Relaxed crystal structures

Zn2Si2SbAs3 (C2), relaxed in r2SCANh:
{"group": "C2", "cell": {"a": 12.466, "b": 5.704, "c": 5.734, "beta": 116.69}, "sites": [["Zn", "4c", 0.1305, 0, 0.8676], ["Si", "4c", 0.1292, 0.5255, 0.3908], ["Sb", "2a", 0, 0.2716, 0], ["As", "2b", 0, 0.7543, 0.5], ["As", "4c", 0.2499, 0.2657, 0.7347]]}

ZrZn8Si7Sb4As12 (P1), relaxed in r2SCANh:
{"group": "P1", "cell": {"a": 8.151, "b": 12.671, "c": 8.048, "alpha": 70.71, "beta": 90.18, "gamma": 71.59}, "sites": [["Zn", "1a", 0.5664, 0.1305, 0.5661], ["Zn", "1a", 0.1812, 0.3777, 0.6864], ["Zn", "1a", 0.3112, 0.6456, 0.8094], ["Zn", "1a", 0.937, 0.8802, 0.9218], ["Zn", "1a", 0.0677, 0.1232, 0.0563], ["Zn", "1a", 0.6844, 0.3688, 0.1929], ["Zn", "1a", 0.8175, 0.6265, 0.3087], ["Zn", "1a", 0.4485, 0.8639, 0.4194], ["Zr", "1a", 0.0455, 0.1611, 0.4553], ["Si", "1a", 0.692, 0.3838, 0.6908], ["Si", "1a", 0.8164, 0.632, 0.791], ["Si", "1a", 0.4523, 0.878, 0.9212], ["Si", "1a", 0.5648, 0.1322, 0.0397], ["Si", "1a", 0.2217, 0.3769, 0.1789], ["Si", "1a", 0.3167, 0.6327, 0.2869], ["Si", "1a", 0.9567, 0.8634, 0.4204], ["Sb", "1a", 0.1332, 0.0144, 0.8264], ["Sb", "1a", 0.8957, 0.4943, 0.1151], ["Sb", "1a", 0.6388, 0.0008, 0.3637], ["Sb", "1a", 0.3737, 0.5131, 0.6176], ["As", "1a", 0.1389, -0.0238, 0.3643], ["As", "1a", 0.7414, 0.2601, 0.5222], ["As", "1a", 0.7492, 0.2507, 0.9919], ["As", "1a", 0.8722, 0.5038, 0.623], ["As", "1a", 0.5178, 0.7557, 0.7428], ["As", "1a", 0.5051, 0.7482, 0.2227], ["As", "1a", 0.6266, 0.0024, 0.8746], ["As", "1a", 0.264, 0.2507, 1.0047], ["As", "1a", 0.2662, 0.2641, 0.4827], ["As", "1a", 0.3844, 0.5078, 0.1147], ["As", "1a", 0.0123, 0.7465, 0.2364], ["As", "1a", -0.0052, 0.7547, 0.7307]]}

Zn7PbSi8Sb4As12 (P1), relaxed in r2SCANh:
{"group": "P1", "cell": {"a": 8.211, "b": 12.471, "c": 8.116, "alpha": 72.48, "beta": 89.24, "gamma": 71.16}, "sites": [["Pb", "1a", 0.5622, 0.1416, 0.6362], ["Zn", "1a", 0.181, 0.3692, 0.6793], ["Zn", "1a", 0.3206, 0.628, 0.8203], ["Zn", "1a", 0.9629, 0.8596, 0.9412], ["Zn", "1a", 0.0651, 0.1293, 0.0678], ["Zn", "1a", 0.6788, 0.3757, 0.168], ["Zn", "1a", 0.814, 0.632, 0.3161], ["Zn", "1a", 0.4339, 0.8704, 0.4383], ["Si", "1a", 0.0709, 0.1318, 0.5331], ["Si", "1a", 0.7155, 0.3713, 0.6817], ["Si", "1a", 0.8149, 0.6343, 0.7886], ["Si", "1a", 0.4594, 0.8635, 0.9482], ["Si", "1a", 0.5667, 0.1259, 0.066], ["Si", "1a", 0.1964, 0.3769, 0.1662], ["Si", "1a", 0.318, 0.6225, 0.3079], ["Si", "1a", 0.9576, 0.8717, 0.4364], ["Sb", "1a", 0.1437, 0.0032, 0.8573], ["Sb", "1a", 0.8793, 0.5063, 0.1038], ["Sb", "1a", 0.6352, 0.0023, 0.3901], ["Sb", "1a", 0.3926, 0.4912, 0.6232], ["As", "1a", 0.1282, -0.0017, 0.3699], ["As", "1a", 0.7851, 0.2627, 0.4812], ["As", "1a", 0.7514, 0.2459, 0.9819], ["As", "1a", 0.8781, 0.5026, 0.6217], ["As", "1a", 0.5152, 0.7505, 0.7515], ["As", "1a", 0.4959, 0.7437, 0.2441], ["As", "1a", 0.6584, -0.0445, 0.9721], ["As", "1a", 0.2651, 0.2469, 0.9942], ["As", "1a", 0.2285, 0.2627, 0.4586], ["As", "1a", 0.3722, 0.5, 0.125], ["As", "1a", 0.0214, 0.745, 0.2569], ["As", "1a", 0.0052, 0.7482, 0.7328]]}

SrZn7Si8Sb4As12 (P1), no spin, relaxed in r2SCANh:
{"group": "P1", "cell": {"a": 8.244, "b": 12.454, "c": 8.115, "alpha": 72.59, "beta": 89.23, "gamma": 70.91}, "sites": [["Sr", "1a", 0.5393, 0.1729, 0.6743], ["Zn", "1a", 0.1737, 0.3709, 0.6709], ["Zn", "1a", 0.3208, 0.6282, 0.8207], ["Zn", "1a", 0.9602, 0.8593, 0.9442], ["Zn", "1a", 0.0646, 0.1277, 0.0694], ["Zn", "1a", 0.6793, 0.3745, 0.1688], ["Zn", "1a", 0.8125, 0.6328, 0.3133], ["Zn", "1a", 0.4392, 0.8754, 0.4367], ["Si", "1a", 0.0683, 0.1324, 0.5316], ["Si", "1a", 0.7208, 0.3717, 0.6796], ["Si", "1a", 0.8165, 0.6362, 0.79], ["Si", "1a", 0.4577, 0.8619, 0.9497], ["Si", "1a", 0.5688, 0.1157, 0.0854], ["Si", "1a", 0.1966, 0.3775, 0.1634], ["Si", "1a", 0.3168, 0.6229, 0.3076], ["Si", "1a", 0.9531, 0.8733, 0.4366], ["Sb", "1a", 0.1421, 0.0026, 0.8569], ["Sb", "1a", 0.8788, 0.5052, 0.1029], ["Sb", "1a", 0.6352, 0.0095, 0.4117], ["Sb", "1a", 0.3944, 0.4901, 0.6232], ["As", "1a", 0.1286, -0.0034, 0.3713], ["As", "1a", 0.7852, 0.2627, 0.4806], ["As", "1a", 0.7502, 0.2429, 0.9832], ["As", "1a", 0.8768, 0.5057, 0.6211], ["As", "1a", 0.5158, 0.7501, 0.7511], ["As", "1a", 0.4938, 0.744, 0.2462], ["As", "1a", 0.6535, -0.0429, 0.962], ["As", "1a", 0.2677, 0.2436, 0.9948], ["As", "1a", 0.2322, 0.2573, 0.452], ["As", "1a", 0.3728, 0.4997, 0.1248], ["As", "1a", 0.0205, 0.7448, 0.2589], ["As", "1a", 0.0065, 0.7489, 0.7333]]}

Zn8Si8BiSb3As12 (C2), relaxed in r2SCANh:
{"group": "C2", "cell": {"a": 11.494, "b": 11.424, "c": 12.495, "beta": 116.66}, "sites": [["Zn", "4c", 0.0662, 0, 0.3689], ["Zn", "4c", 0.066, 0.7509, 0.8693], ["Zn", "4c", 0.0683, 0.2554, 0.8636], ["Zn", "4c", 0.0678, 0.5012, 0.3713], ["Si", "4c", 0.1949, 0.4884, 0.1287], ["Si", "4c", 0.1947, 0.738, 0.6295], ["Si", "4c", 0.1955, 0.2373, 0.628], ["Si", "4c", 0.1971, 0.988, 0.1308], ["Bi", "2a", 0, 0.1219, 0], ["Sb", "2a", 0, 0.6154, 0], ["Sb", "2b", 0, 0.3643, 0.5], ["Sb", "2b", 0, 0.8651, 0.5], ["As", "4c", 0.1306, 0.6176, 0.7491], ["As", "4c", 0.1331, 0.1173, 0.7489], ["As", "4c", 0.134, 0.3689, 0.2513], ["As", "4c", 0.1335, 0.8672, 0.2505], ["As", "4c", 0.2492, 0.1237, 0.4981], ["As", "4c", 0.2493, 0.8743, 0]]}

Zn8SnSi7Sb4As12 (P1), relaxed in r2SCANh:
{"group": "P1", "cell": {"a": 8.138, "b": 12.572, "c": 8.134, "alpha": 71.42, "beta": 89.74, "gamma": 71.49}, "sites": [["Zn", "1a", 0.5664, 0.1305, 0.5661], ["Zn", "1a", 0.1853, 0.3738, 0.6847], ["Zn", "1a", 0.3122, 0.6385, 0.8114], ["Zn", "1a", 0.9316, 0.8663, 0.9364], ["Zn", "1a", 0.0661, 0.1311, 0.0634], ["Zn", "1a", 0.6783, 0.3735, 0.177], ["Zn", "1a", 0.8201, 0.6225, 0.3187], ["Zn", "1a", 0.4403, 0.8656, 0.4302], ["Sn", "1a", 0.0675, 0.1288, 0.5402], ["Si", "1a", 0.7011, 0.3743, 0.6842], ["Si", "1a", 0.8176, 0.6288, 0.7914], ["Si", "1a", 0.4641, 0.8677, 0.9364], ["Si", "1a", 0.5676, 0.1288, 0.0415], ["Si", "1a", 0.2119, 0.3741, 0.1767], ["Si", "1a", 0.3174, 0.629, 0.2905], ["Si", "1a", 0.9556, 0.8671, 0.428], ["Sb", "1a", 0.1424, -0.0112, 0.8835], ["Sb", "1a", 0.8885, 0.4974, 0.1118], ["Sb", "1a", 0.6359, 0.0003, 0.3633], ["Sb", "1a", 0.3823, 0.5063, 0.6147], ["As", "1a", 0.1328, -0.0126, 0.36], ["As", "1a", 0.7425, 0.2615, 0.4946], ["As", "1a", 0.7494, 0.2499, 0.9841], ["As", "1a", 0.8766, 0.4981, 0.6259], ["As", "1a", 0.5178, 0.7514, 0.7485], ["As", "1a", 0.5075, 0.7444, 0.2355], ["As", "1a", 0.6272, 0.0001, 0.8729], ["As", "1a", 0.2667, 0.2498, 0.9992], ["As", "1a", 0.2621, 0.2617, 0.4781], ["As", "1a", 0.3748, 0.5057, 0.1144], ["As", "1a", 0.0137, 0.7441, 0.2504], ["As", "1a", -0.0035, 0.7517, 0.7313]]}

Zn8GeSi7Sb4As12 (P1), relaxed in r2SCANh:
{"group": "P1", "cell": {"a": 8.105, "b": 12.493, "c": 8.103, "alpha": 71.41, "beta": 89.72, "gamma": 71.43}, "sites": [["Zn", "1a", 0.5664, 0.1305, 0.5661], ["Zn", "1a", 0.1839, 0.3707, 0.6843], ["Zn", "1a", 0.3155, 0.6323, 0.8148], ["Zn", "1a", 0.933, 0.8683, 0.9338], ["Zn", "1a", 0.0664, 0.1307, 0.0652], ["Zn", "1a", 0.6827, 0.3705, 0.1817], ["Zn", "1a", 0.8175, 0.6282, 0.3167], ["Zn", "1a", 0.4361, 0.8682, 0.433], ["Ge", "1a", 0.068, 0.1284, 0.5421], ["Si", "1a", 0.7065, 0.3715, 0.6829], ["Si", "1a", 0.8177, 0.6289, 0.7917], ["Si", "1a", 0.4598, 0.8698, 0.9335], ["Si", "1a", 0.5677, 0.1288, 0.0418], ["Si", "1a", 0.2095, 0.3715, 0.1813], ["Si", "1a", 0.3176, 0.629, 0.2913], ["Si", "1a", 0.9578, 0.8697, 0.431], ["Sb", "1a", 0.1374, -0.0035, 0.8699], ["Sb", "1a", 0.887, 0.4991, 0.1135], ["Sb", "1a", 0.6363, -0.0001, 0.364], ["Sb", "1a", 0.3851, 0.5014, 0.614], ["As", "1a", 0.1295, -0.0039, 0.3687], ["As", "1a", 0.7589, 0.2531, 0.4979], ["As", "1a", 0.7502, 0.2499, 0.9843], ["As", "1a", 0.8768, 0.4994, 0.6236], ["As", "1a", 0.5165, 0.75, 0.7495], ["As", "1a", 0.5023, 0.7484, 0.2347], ["As", "1a", 0.6271, -0.0002, 0.8728], ["As", "1a", 0.2661, 0.2497, 0.9998], ["As", "1a", 0.254, 0.2535, 0.4833], ["As", "1a", 0.3768, 0.5014, 0.1205], ["As", "1a", 0.0153, 0.7482, 0.2495], ["As", "1a", -0.0004, 0.7502, 0.7332]]}

MgZn7Si8Sb4As12 (P1), relaxed in r2SCANh:
{"group": "P1", "cell": {"a": 8.141, "b": 12.473, "c": 8.131, "alpha": 71.4, "beta": 89.64, "gamma": 71.28}, "sites": [["Mg", "1a", 0.5636, 0.1352, 0.5701], ["Zn", "1a", 0.1827, 0.3707, 0.6844], ["Zn", "1a", 0.317, 0.6303, 0.8161], ["Zn", "1a", 0.9375, 0.868, 0.936], ["Zn", "1a", 0.0664, 0.1305, 0.0662], ["Zn", "1a", 0.6839, 0.371, 0.1807], ["Zn", "1a", 0.8166, 0.6307, 0.3162], ["Zn", "1a", 0.4335, 0.8695, 0.4336], ["Si", "1a", 0.0671, 0.1305, 0.5407], ["Si", "1a", 0.711, 0.3723, 0.6839], ["Si", "1a", 0.8165, 0.632, 0.7906], ["Si", "1a", 0.4569, 0.8691, 0.9364], ["Si", "1a", 0.5685, 0.1273, 0.0444], ["Si", "1a", 0.2045, 0.3728, 0.1784], ["Si", "1a", 0.3188, 0.627, 0.2936], ["Si", "1a", 0.9607, 0.8701, 0.4317], ["Sb", "1a", 0.136, 0.0008, 0.8633], ["Sb", "1a", 0.8839, 0.5025, 0.1106], ["Sb", "1a", 0.6397, -0.0034, 0.3627], ["Sb", "1a", 0.3881, 0.4986, 0.6154], ["As", "1a", 0.1273, 0.0006, 0.3724], ["As", "1a", 0.7723, 0.2555, 0.4977], ["As", "1a", 0.7507, 0.2494, 0.9847], ["As", "1a", 0.8772, 0.5024, 0.6238], ["As", "1a", 0.5148, 0.7508, 0.7499], ["As", "1a", 0.4994, 0.7482, 0.2366], ["As", "1a", 0.6295, -0.0064, 0.8845], ["As", "1a", 0.2663, 0.249, 0.9995], ["As", "1a", 0.2385, 0.256, 0.4783], ["As", "1a", 0.3766, 0.4994, 0.1227], ["As", "1a", 0.0188, 0.748, 0.2511], ["As", "1a", 0.0013, 0.7509, 0.7335]]}

Zn8Si8Sb3As12P (C2), relaxed in r2SCANh:
{"group": "C2", "cell": {"a": 11.379, "b": 11.349, "c": 12.37, "beta": 116.97}, "sites": [["Zn", "4c", 0.0601, 0, 0.862], ["Zn", "4c", 0.0632, 0.7388, 0.383], ["Zn", "4c", 0.0674, 0.2508, 0.3688], ["Zn", "4c", 0.0681, 0.5033, 0.8722], ["Si", "4c", 0.181, 0.4941, 0.619], ["Si", "4c", 0.1957, 0.7421, 0.1338], ["Si", "4c", 0.1964, 0.9873, 0.6297], ["Si", "4c", 0.1968, 0.2379, 0.1281], ["Sb", "2a", 0, 0.3655, 0], ["Sb", "2a", 0, 0.8686, 0], ["Sb", "2b", 0, 0.1154, 0.5], ["As", "4c", 0.1284, 0.8643, 0.7455], ["As", "4c", 0.1285, 0.3721, 0.7471], ["As", "4c", 0.1314, 0.619, 0.253], ["As", "4c", 0.1414, 0.1184, 0.2549], ["As", "4c", 0.2463, 0.1249, 0.9928], ["As", "4c", 0.2495, 0.3746, 0.5004], ["P", "2b", 0, 0.6059, 0.5]]}
